Relaxed structures: Cmmm Nb5B6(010) on Pm-3m NbRh3(110)

6 cells of Nb5B6(010) on 3 of NbRh3(110), with [001] along [1-11]; the film is strained by +1.3% and +0.0% in the plane and −0.2% along its normal. The learned potential PET-MAD placed the film on the substrate, for up to three pairs of terminations. DFT then relaxed up to 6 Å on each side of the interface, with the rest of the substrate held and the rest of the film rigid, and the same atoms of each slab alone.

The interface (72 B, 75 Nb and 45 Rh atoms), relaxed in r2SCAN+rVV10:
192
Lattice="3.8597 5.4584 0 -7.7194 5.4584 0 0 0 50.4" pbc="T T F"
Rh -5.784 4.482 7.458
Rh -1.924 4.482 7.458
Rh 1.936 4.482 7.458
Nb 0 0.073 8.687
Rh -3.859 2.753 8.698
Rh 0 2.753 8.698
Nb -3.86 5.532 8.687
Nb 0 5.532 8.687
Rh -3.86 8.212 8.698
Rh -1.931 1.392 10.006
Rh -5.789 4.101 10.018
Rh -1.929 4.101 10.018
Rh 1.931 4.101 10.018
Rh -5.79 6.851 10.006
Rh -1.931 6.851 10.006
Nb -3.861 2.731 11.337
Nb -0.001 2.731 11.337
Nb -3.861 8.189 11.337
Rh 0 0.003 11.367
Rh -3.86 5.462 11.367
Rh 0 5.462 11.367
Rh -1.93 4.09 12.726
Rh 1.929 4.09 12.726
Rh -5.789 6.815 12.733
Rh -1.93 6.815 12.733
Rh 1.93 6.815 12.733
Rh -1.93 9.548 12.726
Nb 0 0 14.077
Rh -3.86 2.729 14.077
Rh 0 2.729 14.077
Nb -3.86 5.458 14.077
Nb 0 5.458 14.077
Rh -3.86 8.188 14.077
Rh -5.773 4.087 15.436
Rh -1.947 4.103 15.447
Rh -5.785 6.815 15.401
Rh -1.938 1.37 15.454
Rh 1.907 4.094 15.452
Rh -1.938 6.823 15.466
Nb -3.84 8.195 16.727
Nb -3.85 2.722 16.808
Nb -0.035 2.766 16.833
Rh -0.019 5.478 16.839
Rh -3.872 10.896 16.754
Rh -3.861 5.462 16.861
Rh -5.789 6.871 18.032
Rh -1.856 1.387 18.248
Rh -1.976 4.121 18.186
Rh 1.896 4.082 18.187
Rh -1.946 9.52 18.164
Rh -1.986 6.835 18.331
Nb -7.492 5.761 19.328
Nb 0.029 5.534 19.421
Rh -4.094 8.078 19.503
Nb -3.984 5.48 19.553
Rh 0.072 8.124 19.61
Rh 0.959 2.468 20.512
Rh -1.71 4.06 20.723
Rh 2.414 4.818 20.729
Rh -2.138 9.046 20.695
Nb -2.012 6.453 22.028
Nb -1.451 1.802 22.059
Nb -4.577 8.14 22.121
Nb -3.921 3.648 22.19
Nb -6.522 5.543 22.167
Nb 0.461 4.61 22.277
B 0.822 2.334 22.917
B -1.727 4.126 23.005
B 2.795 5.017 22.973
B -4.266 5.941 22.967
B 0.199 6.869 23.003
B -2.349 8.688 22.974
B -0.464 3.188 23.944
B -2.997 5.069 23.922
B 1.494 5.968 23.948
B -5.569 6.87 23.934
B -1.077 7.764 23.927
B -3.648 9.584 23.918
Nb -0.12 0.947 24.679
Nb -2.691 2.772 24.708
Nb 1.812 3.674 24.686
Nb -5.257 4.592 24.685
Nb -0.771 5.502 24.704
Nb -3.318 7.319 24.68
Nb -0.434 3.228 26.535
Nb -3.009 5.041 26.539
Nb 1.499 5.952 26.533
Nb -5.581 6.866 26.528
Nb -1.081 7.778 26.537
Nb -3.65 9.595 26.527
B -0.113 0.951 27.252
B -2.686 2.77 27.252
B 1.817 3.68 27.252
B -5.259 4.59 27.252
B -0.757 5.5 27.252
B -3.33 7.319 27.252
B -1.399 1.862 28.215
B -3.973 3.681 28.215
B 0.53 4.591 28.215
B -6.546 5.5 28.215
B -2.043 6.41 28.215
B -4.616 8.23 28.215
Nb 0.852 2.317 29.114
Nb -1.721 4.136 29.114
Nb 2.782 5.046 29.114
Nb -4.294 5.956 29.114
Nb 0.209 6.866 29.114
Nb -2.364 8.685 29.114
B -1.4 1.862 30.015
B -3.974 3.681 30.015
B 0.529 4.591 30.015
B -6.547 5.501 30.015
B -2.044 6.41 30.015
B -4.617 8.23 30.015
B -0.114 0.952 30.976
B -2.687 2.772 30.976
B 1.816 3.681 30.976
B -5.261 4.591 30.976
B -0.758 5.501 30.976
B -3.331 7.32 30.976
Nb -0.436 3.227 31.706
Nb -3.009 5.046 31.706
Nb 1.494 5.956 31.706
Nb -5.582 6.865 31.706
Nb -1.079 7.775 31.706
Nb -3.652 9.595 31.706
Nb -0.115 0.952 33.529
Nb -2.688 2.772 33.529
Nb 1.815 3.681 33.529
Nb -5.261 4.591 33.529
Nb -0.758 5.501 33.529
Nb -3.331 7.32 33.529
B -0.436 3.226 34.273
B -3.009 5.045 34.273
B 1.494 5.955 34.273
B -5.582 6.865 34.273
B -1.079 7.775 34.273
B -3.652 9.594 34.273
B 0.851 2.317 35.313
B -1.722 4.136 35.313
B 2.781 5.046 35.313
B -4.295 5.956 35.313
B 0.208 6.865 35.313
B -2.365 8.685 35.313
Nb -1.4 1.862 36.056
Nb -3.973 3.681 36.056
Nb 0.53 4.591 36.056
Nb -6.546 5.5 36.056
Nb -2.043 6.41 36.056
Nb -4.617 8.23 36.056
Nb 0.851 2.316 37.878
Nb -1.722 4.136 37.878
Nb 2.781 5.046 37.878
Nb -4.295 5.955 37.878
Nb 0.208 6.865 37.878
Nb -2.366 8.685 37.878
B -1.401 1.862 38.603
B -3.974 3.681 38.603
B 0.528 4.591 38.603
B -6.548 5.501 38.603
B -2.045 6.41 38.603
B -4.618 8.23 38.603
B -0.116 0.952 39.556
B -2.689 2.771 39.556
B 1.813 3.681 39.556
B -5.263 4.591 39.556
B -0.76 5.501 39.556
B -3.333 7.32 39.556
Nb -0.437 3.226 40.458
Nb -3.01 5.046 40.458
Nb 1.493 5.956 40.458
Nb -5.583 6.865 40.458
Nb -1.08 7.775 40.458
Nb -3.653 9.595 40.458
B -0.117 0.95 41.351
B -2.69 2.77 41.351
B 1.813 3.679 41.351
B -5.263 4.589 41.351
B -0.76 5.499 41.351
B -3.333 7.318 41.351
B -1.403 1.86 42.289
B -3.976 3.679 42.289
B 0.527 4.589 42.289
B -6.549 5.498 42.289
B -2.046 6.408 42.289
B -4.619 8.228 42.289
Nb 0.85 2.316 42.983
Nb -1.723 4.135 42.983
Nb 2.78 5.045 42.983
Nb -4.296 5.955 42.983
Nb 0.207 6.864 42.983
Nb -2.367 8.684 42.983

The strained slab of Cmmm Nb5B6(010) alone (72 B and 60 Nb atoms), relaxed in r2SCAN+rVV10:
132
Lattice="3.8597 5.4584 0 -7.7194 5.4584 0 0 0 34.56" pbc="T T F"
Nb -1.43 1.867 6.885
Nb -4.003 3.686 6.885
Nb 0.5 4.596 6.885
Nb -6.576 5.506 6.885
Nb -2.073 6.415 6.885
Nb -4.646 8.235 6.885
B 0.822 2.322 7.594
B -1.751 4.141 7.594
B 2.752 5.051 7.594
B -4.324 5.96 7.594
B 0.179 6.87 7.594
B -2.395 8.69 7.594
B -0.465 3.231 8.566
B -3.038 5.051 8.566
B 1.465 5.96 8.566
B -5.611 6.87 8.566
B -1.108 7.78 8.566
B -3.681 9.599 8.566
Nb -0.143 0.957 9.34
Nb -2.716 2.776 9.34
Nb 1.787 3.686 9.34
Nb -5.289 4.596 9.34
Nb -0.786 5.505 9.34
Nb -3.359 7.325 9.34
Nb -0.465 3.231 11.203
Nb -3.038 5.051 11.203
Nb 1.465 5.96 11.203
Nb -5.611 6.87 11.203
Nb -1.108 7.78 11.203
Nb -3.681 9.599 11.203
B -0.143 0.956 11.915
B -2.716 2.776 11.915
B 1.787 3.686 11.915
B -5.289 4.595 11.915
B -0.786 5.505 11.915
B -3.36 7.325 11.915
B -1.429 1.867 12.878
B -4.003 3.687 12.878
B 0.5 4.596 12.878
B -6.576 5.506 12.878
B -2.073 6.416 12.878
B -4.646 8.235 12.878
Nb 0.822 2.322 13.777
Nb -1.751 4.142 13.777
Nb 2.752 5.051 13.777
Nb -4.324 5.961 13.777
Nb 0.179 6.871 13.777
Nb -2.394 8.691 13.777
B -1.43 1.867 14.678
B -4.003 3.687 14.678
B 0.499 4.597 14.678
B -6.577 5.506 14.678
B -2.074 6.416 14.678
B -4.647 8.235 14.678
B -0.144 0.958 15.64
B -2.717 2.777 15.64
B 1.786 3.687 15.64
B -5.29 4.596 15.64
B -0.787 5.506 15.64
B -3.361 7.326 15.64
Nb -0.466 3.232 16.37
Nb -3.039 5.052 16.37
Nb 1.464 5.961 16.37
Nb -5.612 6.871 16.37
Nb -1.109 7.781 16.37
Nb -3.682 9.6 16.37
Nb -0.144 0.958 18.192
Nb -2.717 2.777 18.192
Nb 1.785 3.687 18.192
Nb -5.291 4.597 18.192
Nb -0.788 5.506 18.192
Nb -3.361 7.326 18.192
B -0.465 3.231 18.936
B -3.038 5.051 18.936
B 1.464 5.961 18.936
B -5.612 6.87 18.936
B -1.109 7.78 18.936
B -3.682 9.6 18.936
B 0.821 2.322 19.976
B -1.752 4.142 19.976
B 2.751 5.051 19.976
B -4.325 5.961 19.976
B 0.178 6.871 19.976
B -2.395 8.69 19.976
Nb -1.43 1.867 20.719
Nb -4.003 3.686 20.719
Nb 0.5 4.596 20.719
Nb -6.576 5.506 20.719
Nb -2.073 6.416 20.719
Nb -4.646 8.235 20.719
Nb 0.821 2.322 22.541
Nb -1.752 4.141 22.541
Nb 2.751 5.051 22.541
Nb -4.325 5.961 22.541
Nb 0.178 6.871 22.541
Nb -2.395 8.69 22.541
B -1.431 1.867 23.266
B -4.004 3.687 23.266
B 0.499 4.596 23.266
B -6.577 5.506 23.266
B -2.074 6.416 23.266
B -4.648 8.235 23.266
B -0.146 0.957 24.22
B -2.719 2.777 24.22
B 1.784 3.687 24.22
B -5.293 4.596 24.22
B -0.79 5.506 24.22
B -3.363 7.326 24.22
Nb -0.467 3.232 25.121
Nb -3.04 5.051 25.121
Nb 1.463 5.961 25.121
Nb -5.613 6.871 25.121
Nb -1.11 7.781 25.121
Nb -3.683 9.6 25.121
B -0.147 0.956 26.014
B -2.72 2.775 26.014
B 1.783 3.685 26.014
B -5.293 4.595 26.014
B -0.79 5.504 26.014
B -3.363 7.324 26.014
B -1.433 1.865 26.952
B -4.006 3.685 26.952
B 0.497 4.594 26.952
B -6.579 5.504 26.952
B -2.076 6.414 26.952
B -4.649 8.233 26.952
Nb 0.82 2.321 27.646
Nb -1.753 4.141 27.646
Nb 2.75 5.05 27.646
Nb -4.326 5.96 27.646
Nb 0.177 6.87 27.646
Nb -2.396 8.689 27.646

The interface (72 B, 75 Nb and 45 Rh atoms), relaxed in r2SCAN+rVV10:
192
Lattice="3.8597 5.4584 0 -7.7194 5.4584 0 0 0 48" pbc="T T F"
Rh -3.861 5.45 6.62
Rh -0.002 5.451 6.62
Rh -3.861 10.909 6.62
Nb 0 2.726 6.702
Nb -3.86 8.185 6.702
Nb 0 8.185 6.702
Rh -1.93 1.375 7.8
Rh -1.931 4.073 7.799
Rh 1.928 4.073 7.799
Rh -5.789 6.834 7.8
Rh -1.93 6.834 7.8
Rh -1.931 9.531 7.799
Nb -0.001 0 9.227
Rh -0.001 2.725 9.218
Nb -3.861 5.458 9.227
Nb -0.001 5.458 9.227
Rh -3.86 8.183 9.218
Rh -0.001 8.183 9.218
Rh -1.93 4.092 10.593
Rh 1.93 4.092 10.593
Rh -5.79 6.82 10.592
Rh -1.93 6.82 10.592
Rh 1.93 6.82 10.592
Rh -1.93 9.551 10.593
Rh 0 0 11.958
Nb -3.86 2.729 11.958
Nb 0 2.729 11.958
Rh -3.86 5.458 11.958
Rh 0 5.458 11.958
Nb -3.86 8.188 11.958
Rh -1.93 1.365 13.322
Rh -5.79 4.094 13.322
Rh -1.93 4.094 13.322
Rh 1.93 4.094 13.322
Rh -5.79 6.823 13.322
Rh -1.93 6.823 13.322
Nb 0 -0.001 14.715
Rh -3.859 2.729 14.7
Rh 0.012 2.723 14.666
Nb -3.869 5.462 14.663
Nb 0.01 5.454 14.663
Rh -3.871 8.193 14.666
Rh -1.92 4.09 15.968
Rh -1.938 6.825 15.969
Rh -5.765 4.091 16.076
Rh 1.883 4.086 16.139
Rh -5.742 6.829 16.139
Rh 1.907 6.823 16.076
Nb -0.071 2.603 17.286
Nb -3.787 8.313 17.286
Rh -3.881 5.36 17.36
Rh 0.024 5.553 17.363
Rh -3.859 10.915 17.387
Nb 0 8.186 17.515
Rh -1.907 4.198 18.573
Rh -1.951 6.713 18.572
Rh -5.967 4.311 18.9
Rh 2.114 6.603 18.9
Rh 1.067 3.851 19.039
Rh -4.912 7.061 19.043
Nb 0.821 1.317 20.496
Nb -4.041 4.955 20.499
Nb 0.193 5.954 20.498
Nb -4.67 9.593 20.497
Nb -1.625 3.151 20.644
Nb -2.221 7.76 20.644
B 0.654 3.644 21.327
B -6.362 4.575 21.348
B 2.514 6.335 21.348
B -4.501 7.266 21.328
B -3.853 2.726 21.477
B -1.924 5.455 21.482
B -0.628 4.55 22.348
B -7.713 5.455 22.332
B -3.219 6.36 22.348
B -5.783 8.184 22.259
B -5.105 3.666 22.374
B 1.257 7.244 22.374
Nb -0.316 2.259 23.091
Nb -2.881 4.096 23.145
Nb 1.611 4.988 23.072
Nb -5.458 5.922 23.072
Nb -0.967 6.814 23.145
Nb -3.531 8.651 23.091
Nb -7.713 5.455 24.937
Nb -5.783 8.184 24.932
Nb -5.142 3.643 24.955
Nb -0.631 4.538 24.953
Nb -3.216 6.371 24.953
Nb 1.295 7.267 24.955
B -0.315 2.27 25.666
B -2.889 4.09 25.666
B 1.615 5 25.666
B -5.462 5.909 25.666
B -0.959 6.819 25.666
B -3.532 8.639 25.666
B -1.602 3.181 26.629
B -4.175 5.001 26.629
B 0.328 5.91 26.629
B -6.748 6.82 26.629
B -2.245 7.73 26.629
B -4.818 9.549 26.629
Nb -1.28 0.907 27.528
Nb -3.853 2.727 27.528
Nb 0.65 3.636 27.528
Nb -6.426 4.546 27.528
Nb -1.923 5.456 27.528
Nb -4.496 7.275 27.528
B -1.603 3.181 28.429
B -4.176 5.001 28.429
B 0.327 5.91 28.429
B -6.749 6.82 28.429
B -2.246 7.73 28.429
B -4.819 9.549 28.429
B -0.316 2.272 29.391
B -2.89 4.091 29.391
B 1.613 5.001 29.391
B -5.463 5.911 29.391
B -0.96 6.82 29.391
B -3.533 8.64 29.391
Nb -2.568 1.817 30.121
Nb -5.141 3.636 30.121
Nb -0.638 4.546 30.121
Nb -7.714 5.456 30.121
Nb -3.211 6.366 30.121
Nb -5.784 8.185 30.121
Nb -0.317 2.272 31.943
Nb -2.89 4.091 31.943
Nb 1.613 5.001 31.943
Nb -5.463 5.911 31.943
Nb -0.96 6.82 31.943
Nb -3.533 8.64 31.943
B -2.568 1.816 32.687
B -5.141 3.636 32.687
B -0.638 4.545 32.687
B -7.714 5.455 32.687
B -3.211 6.365 32.687
B -5.784 8.184 32.687
B -1.281 0.907 33.727
B -3.854 2.726 33.727
B 0.649 3.636 33.727
B -6.427 4.546 33.727
B -1.924 5.456 33.727
B -4.497 7.275 33.727
Nb -1.602 3.181 34.47
Nb -4.175 5 34.47
Nb 0.328 5.91 34.47
Nb -6.749 6.82 34.47
Nb -2.246 7.73 34.47
Nb -4.819 9.549 34.47
Nb -1.281 0.907 36.293
Nb -3.854 2.726 36.293
Nb 0.649 3.636 36.293
Nb -6.427 4.546 36.293
Nb -1.924 5.455 36.293
Nb -4.497 7.275 36.293
B -1.604 3.181 37.017
B -4.177 5.001 37.017
B 0.326 5.91 37.017
B -6.75 6.82 37.017
B -2.247 7.73 37.017
B -4.82 9.549 37.017
B -0.319 2.271 37.971
B -2.892 4.091 37.971
B 1.611 5.001 37.971
B -5.465 5.91 37.971
B -0.962 6.82 37.971
B -3.535 8.64 37.971
Nb -2.569 1.817 38.872
Nb -5.142 3.636 38.872
Nb -0.639 4.546 38.872
Nb -7.715 5.456 38.872
Nb -3.212 6.365 38.872
Nb -5.785 8.185 38.872
B -0.319 2.27 39.765
B -2.892 4.089 39.765
B 1.611 4.999 39.765
B -5.465 5.909 39.765
B -0.962 6.819 39.765
B -3.535 8.638 39.765
B -1.605 3.179 40.703
B -4.178 4.998 40.703
B 0.325 5.908 40.703
B -6.751 6.818 40.703
B -2.248 7.728 40.703
B -4.821 9.547 40.703
Nb -1.282 0.906 41.397
Nb -3.855 2.725 41.397
Nb 0.648 3.635 41.397
Nb -6.428 4.545 41.397
Nb -1.925 5.455 41.397
Nb -4.498 7.274 41.397

The interface (72 B, 75 Nb and 45 Rh atoms), relaxed in r2SCAN+rVV10:
192
Lattice="3.8597 5.4584 0 -7.7194 5.4584 0 0 0 50.4" pbc="T T F"
Rh -5.784 4.482 7.466
Rh -1.924 4.482 7.466
Rh 1.936 4.482 7.466
Nb 0 0.073 8.694
Rh -3.859 2.753 8.705
Rh 0 2.753 8.705
Nb -3.86 5.532 8.694
Nb 0 5.532 8.694
Rh -3.86 8.212 8.705
Rh -1.931 1.392 10.014
Rh -5.789 4.101 10.026
Rh -1.929 4.101 10.026
Rh 1.931 4.101 10.026
Rh -5.79 6.851 10.014
Rh -1.931 6.851 10.014
Nb -3.861 2.731 11.344
Nb -0.001 2.731 11.344
Nb -3.861 8.189 11.344
Rh 0 0.003 11.375
Rh -3.86 5.462 11.375
Rh 0 5.462 11.375
Rh -1.93 4.09 12.733
Rh 1.929 4.09 12.733
Rh -5.789 6.815 12.741
Rh -1.93 6.815 12.741
Rh 1.93 6.815 12.741
Rh -1.93 9.548 12.733
Nb 0 0 14.085
Rh -3.86 2.729 14.085
Rh 0 2.729 14.085
Nb -3.86 5.458 14.085
Nb 0 5.458 14.085
Rh -3.86 8.188 14.085
Rh -1.913 4.088 15.445
Rh -1.925 6.817 15.411
Rh 1.912 4.103 15.454
Rh -5.796 6.829 15.459
Rh 1.921 6.821 15.472
Rh -1.953 9.553 15.459
Nb -3.838 2.734 16.731
Rh -0.017 0.018 16.845
Nb 0.009 2.723 16.81
Rh -3.87 5.44 16.759
Nb -3.893 8.223 16.84
Rh -0.004 5.46 16.871
Rh -1.931 6.875 18.045
Rh -1.947 4.064 18.174
Rh 1.88 4.118 18.194
Rh -5.719 6.843 18.249
Rh -1.954 9.543 18.19
Rh 1.878 6.838 18.327
Nb -3.639 5.749 19.328
Nb 0.023 0.067 19.424
Rh -0.237 8.072 19.523
Rh 0.072 2.66 19.613
Nb -0.112 5.48 19.57
Rh -2.886 7.915 20.524
Rh -2.134 3.583 20.707
Rh 2.149 4.049 20.728
Rh -5.313 4.82 20.748
Nb 1.842 6.451 22.056
Nb -5.316 7.257 22.088
Nb -0.721 8.143 22.14
Nb -0.063 3.638 22.193
Nb -2.681 5.545 22.177
Nb -3.421 10.073 22.274
B -3.042 7.795 22.916
B 0.185 1.408 22.991
B -2.36 3.233 22.971
B 2.118 4.12 22.999
B -4.938 5.013 22.975
B -0.419 5.932 22.951
B -3.654 4.127 23.849
B -1.092 2.311 23.862
B 0.86 5.063 23.852
B -6.23 5.955 23.874
B -1.728 6.873 23.858
B -4.332 8.646 23.867
Nb 1.16 2.762 24.784
Nb -1.404 4.595 24.762
Nb 3.083 5.501 24.782
Nb -3.985 6.406 24.77
Nb 0.522 7.316 24.763
Nb -2.059 9.129 24.77
B -1.092 2.315 25.682
B -3.665 4.13 25.674
B 0.837 5.045 25.68
B -6.233 5.95 25.681
B -1.735 6.863 25.671
B -4.307 8.673 25.683
B 0.194 1.401 26.638
B -2.377 3.224 26.63
B 2.124 4.129 26.639
B -4.95 5.039 26.628
B -0.446 5.955 26.628
B -3.021 7.766 26.634
Nb -0.125 3.676 27.363
Nb -2.699 5.495 27.363
Nb 1.804 6.405 27.363
Nb -5.272 7.315 27.363
Nb -0.769 8.225 27.363
Nb -3.342 10.044 27.363
Nb 0.196 1.402 29.186
Nb -2.377 3.221 29.186
Nb 2.126 4.131 29.186
Nb -4.95 5.04 29.186
Nb -0.447 5.95 29.186
Nb -3.02 7.77 29.186
B -0.125 3.675 29.929
B -2.698 5.495 29.929
B 1.805 6.404 29.929
B -5.271 7.314 29.929
B -0.768 8.224 29.929
B -3.341 10.043 29.929
B 1.162 2.766 30.97
B -1.412 4.585 30.97
B 3.091 5.495 30.97
B -3.985 6.405 30.97
B 0.518 7.315 30.97
B -2.055 9.134 30.97
Nb -1.089 2.311 31.712
Nb -3.663 4.13 31.712
Nb 0.84 5.04 31.712
Nb -6.236 5.95 31.712
Nb -1.733 6.859 31.712
Nb -4.306 8.679 31.712
Nb 1.161 2.766 33.535
Nb -1.412 4.585 33.535
Nb 3.091 5.495 33.535
Nb -3.985 6.405 33.535
Nb 0.518 7.314 33.535
Nb -2.055 9.134 33.535
B -1.089 2.31 34.265
B -3.662 4.129 34.265
B 0.841 5.039 34.265
B -6.235 5.949 34.265
B -1.732 6.859 34.265
B -4.306 8.678 34.265
B 0.198 1.401 35.228
B -2.375 3.221 35.228
B 2.128 4.13 35.228
B -4.949 5.04 35.228
B -0.446 5.95 35.228
B -3.019 7.769 35.228
Nb -0.124 3.676 36.127
Nb -2.697 5.495 36.127
Nb 1.806 6.405 36.127
Nb -5.27 7.315 36.127
Nb -0.767 8.225 36.127
Nb -3.34 10.044 36.127
B 0.197 1.401 37.028
B -2.376 3.221 37.028
B 2.127 4.131 37.028
B -4.949 5.04 37.028
B -0.447 5.95 37.028
B -3.02 7.769 37.028
B -1.09 2.311 37.989
B -3.663 4.131 37.989
B 0.84 5.04 37.989
B -6.236 5.95 37.989
B -1.733 6.86 37.989
B -4.307 8.679 37.989
Nb 1.162 2.767 38.707
Nb -1.412 4.587 38.707
Nb 3.092 5.496 38.707
Nb -3.985 6.406 38.707
Nb 0.518 7.316 38.707
Nb -2.055 9.135 38.707
Nb -1.088 2.311 40.536
Nb -3.661 4.13 40.536
Nb 0.841 5.04 40.536
Nb -6.235 5.949 40.536
Nb -1.732 6.859 40.536
Nb -4.305 8.679 40.536
B 1.161 2.765 41.284
B -1.412 4.585 41.284
B 3.091 5.495 41.284
B -3.985 6.404 41.284
B 0.518 7.314 41.284
B -2.055 9.134 41.284
B -0.125 3.675 42.267
B -2.698 5.494 42.267
B 1.804 6.404 42.267
B -5.271 7.314 42.267
B -0.769 8.223 42.267
B -3.342 10.043 42.267
Nb 0.197 1.402 42.991
Nb -2.376 3.222 42.991
Nb 2.127 4.131 42.991
Nb -4.949 5.041 42.991
Nb -0.446 5.951 42.991
Nb -3.019 7.771 42.991

The strained slab of Cmmm Nb5B6(010) alone (72 B and 60 Nb atoms), relaxed in r2SCAN+rVV10:
132
Lattice="3.8597 5.4584 0 -7.7194 5.4584 0 0 0 34.56" pbc="T T F"
Nb -0.145 3.68 6.903
Nb -2.718 5.499 6.903
Nb 1.785 6.409 6.903
Nb -5.291 7.319 6.903
Nb -0.788 8.229 6.903
Nb -3.361 10.048 6.903
B 0.177 1.406 7.567
B -2.397 3.225 7.568
B 2.106 4.135 7.568
B -4.97 5.044 7.567
B -0.467 5.954 7.568
B -3.04 7.774 7.568
B -1.11 2.315 8.482
B -3.683 4.135 8.482
B 0.82 5.045 8.483
B -6.256 5.954 8.482
B -1.753 6.864 8.482
B -4.326 8.683 8.482
Nb 1.141 2.77 9.429
Nb -1.432 4.59 9.429
Nb 3.071 5.499 9.429
Nb -4.005 6.409 9.429
Nb 0.498 7.319 9.429
Nb -2.075 9.138 9.429
B -1.11 2.315 10.331
B -3.683 4.135 10.331
B 0.82 5.045 10.331
B -6.256 5.954 10.331
B -1.753 6.864 10.331
B -4.327 8.683 10.331
B 0.176 1.406 11.281
B -2.397 3.225 11.281
B 2.106 4.135 11.281
B -4.97 5.045 11.281
B -0.467 5.954 11.281
B -3.04 7.774 11.281
Nb -0.145 3.68 12.019
Nb -2.718 5.499 12.019
Nb 1.785 6.409 12.019
Nb -5.291 7.319 12.019
Nb -0.788 8.229 12.019
Nb -3.362 10.048 12.019
Nb 0.176 1.405 13.841
Nb -2.397 3.225 13.841
Nb 2.106 4.135 13.841
Nb -4.97 5.044 13.841
Nb -0.467 5.954 13.841
Nb -3.04 7.774 13.841
B -0.145 3.679 14.585
B -2.718 5.499 14.585
B 1.785 6.408 14.585
B -5.291 7.318 14.585
B -0.788 8.228 14.585
B -3.361 10.047 14.585
B 1.142 2.77 15.626
B -1.431 4.589 15.626
B 3.072 5.499 15.626
B -4.004 6.409 15.626
B 0.498 7.319 15.626
B -2.075 9.138 15.626
Nb -1.109 2.315 16.368
Nb -3.682 4.134 16.368
Nb 0.821 5.044 16.368
Nb -6.255 5.954 16.368
Nb -1.752 6.863 16.368
Nb -4.326 8.683 16.368
Nb 1.142 2.77 18.191
Nb -1.431 4.589 18.191
Nb 3.072 5.499 18.191
Nb -4.005 6.409 18.191
Nb 0.498 7.318 18.191
Nb -2.075 9.138 18.191
B -1.109 2.314 18.921
B -3.682 4.133 18.921
B 0.821 5.043 18.921
B -6.255 5.953 18.921
B -1.752 6.863 18.921
B -4.325 8.682 18.921
B 0.178 1.405 19.884
B -2.395 3.225 19.884
B 2.108 4.134 19.884
B -4.968 5.044 19.884
B -0.465 5.954 19.884
B -3.038 7.773 19.884
Nb -0.144 3.68 20.783
Nb -2.717 5.499 20.783
Nb 1.786 6.409 20.783
Nb -5.29 7.319 20.783
Nb -0.787 8.229 20.783
Nb -3.36 10.048 20.783
B 0.177 1.405 21.683
B -2.396 3.225 21.683
B 2.107 4.135 21.683
B -4.969 5.044 21.683
B -0.466 5.954 21.683
B -3.039 7.774 21.683
B -1.11 2.315 22.645
B -3.683 4.135 22.645
B 0.82 5.044 22.645
B -6.256 5.954 22.645
B -1.753 6.864 22.645
B -4.326 8.683 22.645
Nb 1.142 2.771 23.363
Nb -1.431 4.591 23.363
Nb 3.072 5.5 23.363
Nb -4.004 6.41 23.363
Nb 0.498 7.32 23.363
Nb -2.075 9.139 23.363
Nb -1.108 2.314 25.192
Nb -3.681 4.134 25.192
Nb 0.822 5.044 25.192
Nb -6.254 5.953 25.192
Nb -1.751 6.863 25.192
Nb -4.325 8.683 25.192
B 1.142 2.769 25.94
B -1.431 4.589 25.94
B 3.071 5.499 25.94
B -4.005 6.408 25.94
B 0.498 7.318 25.94
B -2.075 9.137 25.94
B -0.145 3.679 26.922
B -2.718 5.498 26.922
B 1.785 6.408 26.922
B -5.291 7.318 26.922
B -0.788 8.227 26.922
B -3.361 10.047 26.922
Nb 0.177 1.406 27.646
Nb -2.396 3.226 27.646
Nb 2.107 4.136 27.646
Nb -4.969 5.045 27.646
Nb -0.466 5.955 27.646
Nb -3.039 7.775 27.646
